Relaxed structures: Im-3m Na(100) on Fm-3m YSb(100)

9 cells of Na(100) on 8 of YSb(100), with [010] along [001]; the film is strained by −1.3% and −1.3% in the plane and +2.3% along its normal. The learned potential PET-MAD placed the film on the substrate, for up to three pairs of terminations. DFT then relaxed up to 6 Å on each side of the interface, with the rest of the substrate held and the rest of the film rigid, and the same atoms of each slab alone.

The interface (Na54Sb32Y32), relaxed in r2SCAN+rVV10:
118
Lattice="8.7574 8.7574 0 -8.7574 8.7574 0 0 0 35.84" pbc="T T F"
Sb -0.003 0.008 6.604
Sb -4.381 4.386 6.604
Sb -0.003 4.386 6.604
Sb 4.376 4.386 6.604
Sb -4.381 8.765 6.604
Sb -0.003 8.765 6.604
Sb 4.376 8.765 6.604
Sb -0.003 13.144 6.604
Y -2.193 2.198 6.853
Y 2.186 2.198 6.853
Y -6.572 6.577 6.853
Y -2.193 6.577 6.853
Y 2.186 6.577 6.853
Y 6.564 6.577 6.853
Y -2.193 10.955 6.853
Y 2.185 10.955 6.853
Y 0.001 0.006 9.762
Sb -2.191 2.196 9.842
Sb 2.188 2.196 9.842
Y -4.378 4.385 9.762
Y 0.001 4.385 9.762
Y 4.379 4.385 9.762
Sb -6.569 6.575 9.842
Sb -2.191 6.575 9.842
Sb 2.188 6.575 9.842
Sb 6.567 6.575 9.842
Y -4.378 8.764 9.762
Y 0.001 8.764 9.762
Y 4.379 8.764 9.762
Sb -2.191 10.953 9.842
Sb 2.188 10.953 9.842
Y 0.001 13.142 9.762
Sb 4.372 4.382 12.821
Sb 0.005 13.139 12.821
Sb 0.001 0.001 12.855
Y -2.191 2.19 12.929
Y 2.176 2.195 12.911
Sb -4.369 4.382 12.877
Sb -0.012 4.382 12.877
Y -6.558 6.569 12.911
Y -2.191 6.574 12.929
Y 2.176 6.569 12.911
Y 6.567 6.574 12.89
Sb -4.382 8.763 12.855
Sb 0.001 8.763 12.856
Sb 4.376 8.758 12.855
Y -2.191 10.947 12.891
Y 2.2 10.952 12.911
Y -4.358 13.138 15.746
Y -0.024 13.138 15.745
Y 4.355 8.714 15.808
Y -4.402 8.803 15.808
Y 0.02 8.803 15.809
Y 0.02 17.471 15.808
Y -4.374 4.38 15.851
Y -0.009 4.38 15.851
Sb -2.191 10.981 16.101
Sb -2.191 15.294 16.1
Sb 2.189 2.205 16.183
Sb 2.189 6.555 16.185
Sb 2.186 10.963 16.183
Sb 2.186 15.312 16.184
Sb -2.191 6.615 16.301
Sb 6.566 10.902 16.3
Na 0.263 1.929 18.749
Na 2.649 4.377 18.668
Na 0.258 6.827 18.748
Na 1.716 13.138 18.674
Na -2.195 4.375 18.825
Na -4.65 6.829 18.752
Na 6.561 7.998 18.773
Na -2.197 9.521 18.776
Na 4.1 10.684 18.752
Na -2.198 13.14 19.245
Na 3.518 7.377 20.363
Na -5.238 10.136 20.37
Na 0.845 10.129 20.367
Na 0.845 16.144 20.365
Na 0.535 4.38 21.265
Na -2.192 7.197 21.262
Na 6.56 10.317 21.258
Na 3.831 13.135 21.27
Na 3.857 4.379 22.502
Na 0.504 13.136 22.494
Na 6.559 7.069 22.573
Na -2.196 10.444 22.576
Na 0.828 1.335 22.862
Na -5.223 7.426 22.857
Na 0.833 7.423 22.864
Na 3.535 10.087 22.859
Na -2.195 4.377 23.209
Na 0.723 4.378 24.976
Na -2.196 7.297 24.976
Na 3.642 7.297 24.976
Na -5.115 10.216 24.976
Na 0.723 10.216 24.976
Na 6.561 10.216 24.976
Na -2.196 13.136 24.976
Na 3.642 13.136 24.976
Na 0.723 16.055 24.976
Na 0.715 1.448 27.101
Na -2.204 4.367 27.101
Na 3.634 4.367 27.101
Na -5.124 7.287 27.101
Na 0.715 7.287 27.101
Na 6.553 7.287 27.101
Na -2.204 10.206 27.101
Na 3.634 10.206 27.101
Na 0.715 13.125 27.101
Na 0.716 4.371 29.259
Na -2.203 7.29 29.259
Na 3.635 7.29 29.259
Na -5.122 10.209 29.259
Na 0.716 10.209 29.259
Na 6.554 10.209 29.259
Na -2.203 13.128 29.259
Na 3.635 13.128 29.259
Na 0.716 16.047 29.259

The strained slab of Im-3m Na(100) alone (Na54), relaxed in r2SCAN+rVV10:
54
Lattice="8.7574 8.7574 0 -8.7574 8.7574 0 0 0 24" pbc="T T F"
Na 0.723 1.455 6.635
Na -2.191 4.371 6.638
Na -5.112 7.29 6.63
Na 0.721 7.296 6.646
Na -2.19 10.221 6.637
Na 3.649 10.205 6.648
Na 0.726 13.122 6.642
Na 3.645 4.384 6.651
Na 6.57 7.289 6.651
Na -2.2 7.3 8.848
Na -5.117 10.212 8.839
Na 0.725 10.215 8.85
Na -2.199 13.133 8.849
Na 3.644 13.135 8.846
Na 0.73 16.053 8.847
Na 0.723 4.372 8.854
Na 3.639 7.3 8.858
Na 6.567 10.216 8.856
Na 0.73 1.453 10.968
Na -2.2 4.386 10.965
Na 3.643 4.375 10.957
Na -5.116 7.291 10.961
Na 0.714 7.293 10.965
Na 6.566 7.289 10.962
Na -2.204 10.212 10.963
Na 3.642 10.22 10.963
Na 0.721 13.134 10.961
Na 0.723 4.38 13.086
Na -2.196 7.299 13.086
Na 3.642 7.299 13.086
Na -5.115 10.218 13.086
Na 0.723 10.218 13.086
Na 6.561 10.218 13.086
Na -2.196 13.137 13.086
Na 3.642 13.137 13.086
Na 0.723 16.056 13.086
Na 0.714 1.45 15.212
Na -2.205 4.369 15.212
Na 3.634 4.369 15.212
Na -5.124 7.288 15.212
Na 0.714 7.288 15.212
Na 6.553 7.288 15.212
Na -2.205 10.207 15.212
Na 3.633 10.207 15.212
Na 0.714 13.126 15.212
Na 0.716 4.372 17.37
Na -2.203 7.291 17.37
Na 3.635 7.291 17.37
Na -5.122 10.21 17.37
Na 0.716 10.21 17.37
Na 6.554 10.21 17.37
Na -2.203 13.129 17.37
Na 3.635 13.129 17.37
Na 0.716 16.049 17.37
